Relaxed surfaces of Sc3Cu4Si4 (Immm)

Miller indices refer to the conventional cell with roughly a = 3.9 Å, b = 6.4 Å, c = 13.1 Å. A slab's termination, or an adsorbate's site, needn't be the most stable one. Unless it was free, the lattice is the bulk crystal's, which may come from another functional.

A (121) slab with C added as an adsorbate (1 C, 12 Cu, 9 Sc and 12 Si atoms), relaxed in RPBE with the first 17 atoms held:
34
Lattice="7.6262 0 0 -2.7711 9.0762 0 0 0 21.2476" pbc="T T F"
Si 5.146 1.355 6.401
Cu 1.861 8.175 6.377
Si 1.427 2.593 6.584
Cu -0.864 3.01 6.782
Sc 0.881 5.254 6.764
Sc 7.569 0.074 7.026
Cu 5.73 5.985 6.993
Si 3.419 6.553 7.049
Sc 3.861 3.73 7.169
Cu 2.974 1.002 7.408
Si -0.323 7.697 7.366
Si 6.251 4.324 8.715
Cu 5.554 1.918 8.773
Si 2.491 5.442 9.001
Sc 2.02 8.251 9.107
Cu 0.174 6.105 9.329
Sc 1.046 2.955 9.374
Cu -0.834 8.919 9.398
Sc 4.921 6.795 9.568
Si 7.225 0.456 9.694
Cu 4.148 3.999 10.015
Si 3.492 1.609 10.104
Cu -1.199 4.988 11.126
Si -0.337 7.269 11.342
Sc 6.017 2.216 11.582
Sc 2.3 6.072 11.717
Si 3.579 8.51 11.706
Cu 1.267 8.961 11.733
Sc 1.253 0.546 11.932
C 0.637 2.59 11.928
Cu 2.659 3.073 11.892
Cu 5.058 6.802 12.331
Si 4.518 4.493 12.471
Si 0.485 4.209 12.667

A (121) slab with C added as an adsorbate (1 C, 12 Cu, 9 Sc and 12 Si atoms), relaxed in RPBE with the first 17 atoms held:
34
Lattice="7.6262 0 0 -2.7711 9.0762 0 0 0 21.2476" pbc="T T F"
Si 5.146 1.355 6.401
Cu 1.861 8.175 6.377
Si 1.427 2.593 6.584
Cu -0.864 3.01 6.782
Sc 0.881 5.254 6.764
Sc 7.569 0.074 7.026
Cu 5.73 5.985 6.993
Si 3.419 6.553 7.049
Sc 3.861 3.73 7.169
Cu 2.974 1.002 7.408
Si -0.323 7.697 7.366
Si 6.251 4.324 8.715
Cu 5.554 1.918 8.773
Si 2.491 5.442 9.001
Sc 2.02 8.251 9.107
Cu 0.174 6.105 9.329
Sc 1.046 2.955 9.374
Cu -0.89 8.95 9.378
Si 7.212 0.428 9.792
Sc 4.892 6.728 9.815
Cu 4.17 3.961 9.916
Si 3.476 1.607 10.084
Si -0.142 7.48 11.213
Cu -0.826 4.922 11.302
Sc 5.911 2.243 11.583
Sc 1.99 5.818 11.688
Cu 4.149 0.084 11.839
Sc 1.314 0.761 11.944
Si 3.607 8.413 11.922
Cu 3.006 3.049 12.003
Si 0.676 3.331 12.21
Si 4.574 4.85 12.204
C 3.916 6.598 12.232
Cu -1.854 7.007 12.618

A (121) slab with C added as an adsorbate (1 C, 12 Cu, 9 Sc and 12 Si atoms), relaxed in RPBE with the first 17 atoms held:
34
Lattice="7.6262 0 0 -2.7711 9.0762 0 0 0 21.2476" pbc="T T F"
Si 5.146 1.355 6.401
Cu 1.861 8.175 6.377
Si 1.427 2.593 6.584
Cu -0.864 3.01 6.782
Sc 0.881 5.254 6.764
Sc 7.569 0.074 7.026
Cu 5.73 5.985 6.993
Si 3.419 6.553 7.049
Sc 3.861 3.73 7.169
Cu 2.974 1.002 7.408
Si -0.323 7.697 7.366
Si 6.251 4.324 8.715
Cu 5.554 1.918 8.773
Si 2.491 5.442 9.001
Sc 2.02 8.251 9.107
Cu 0.174 6.105 9.329
Sc 1.046 2.955 9.374
Cu -0.831 8.882 9.417
Sc 4.945 6.779 9.572
Si 7.24 0.458 9.718
Si 3.432 1.598 10.131
Cu 4.16 3.984 10.059
Cu -0.95 4.893 11.099
Si -0.334 7.267 11.366
Sc 5.842 2.051 11.56
Sc 2.244 5.887 11.698
Si 3.561 8.389 11.673
Cu 1.252 8.925 11.761
Sc 1.241 0.589 11.938
Cu 2.942 2.982 12.091
Si 0.572 3.363 12.335
Cu 5.107 6.765 12.327
Si 4.768 4.464 12.696
C -1.147 3.771 12.803

A (121) slab (12 Cu, 9 Sc and 12 Si atoms), relaxed in RPBE with the first 17 atoms held:
33
Lattice="7.6262 0 0 -2.7711 9.0762 0 0 0 21.2476" pbc="T T F"
Si 5.146 1.355 6.401
Cu 1.861 8.175 6.377
Si 1.427 2.593 6.584
Cu -0.864 3.01 6.782
Sc 0.881 5.254 6.764
Sc 7.569 0.074 7.026
Cu 5.73 5.985 6.993
Si 3.419 6.553 7.049
Sc 3.861 3.73 7.169
Cu 2.974 1.002 7.408
Si -0.323 7.697 7.366
Si 6.251 4.324 8.715
Cu 5.554 1.918 8.773
Si 2.491 5.442 9.001
Sc 2.02 8.251 9.107
Cu 0.174 6.105 9.329
Sc 1.046 2.955 9.374
Cu -0.859 8.884 9.417
Sc 4.93 6.734 9.639
Si 7.224 0.47 9.749
Si 3.464 1.583 10.033
Cu 4.168 3.992 9.972
Cu -0.891 4.904 11.333
Si -0.359 7.286 11.379
Sc 5.849 2.175 11.582
Sc 2.144 5.833 11.722
Si 3.53 8.426 11.697
Cu 1.219 8.986 11.751
Sc 1.214 0.657 11.98
Cu 2.941 2.913 11.951
Si 0.654 3.315 12.165
Si 4.567 4.55 12.352
Cu 5.086 6.803 12.369
